Relaxed crystal structures

Ba2VO4 (I4/mmm), relaxed in PBE+U:
{"group": "I4/mmm", "cell": {"a": 4.071, "c": 13.099}, "sites": [["Ba", "4e", 0, 0, 0.3603], ["V", "2a", 0, 0, 0], ["O", "4c", 0, 0.5, 0], ["O", "4e", 0, 0, 0.1446]]}

Ba3VO5 (P4/mmm), relaxed in r2SCAN+U:
{"group": "P4/mmm", "cell": {"a": 4.013, "c": 9.253}, "sites": [["V", "1a", 0, 0, 0], ["O", "2f", 0, 0.5, 0], ["O", "2g", 0, 0, 0.2048], ["Ba", "2h", 0.5, 0.5, 0.1991], ["Ba", "1b", 0, 0, 0.5], ["O", "1d", 0.5, 0.5, 0.5]]}
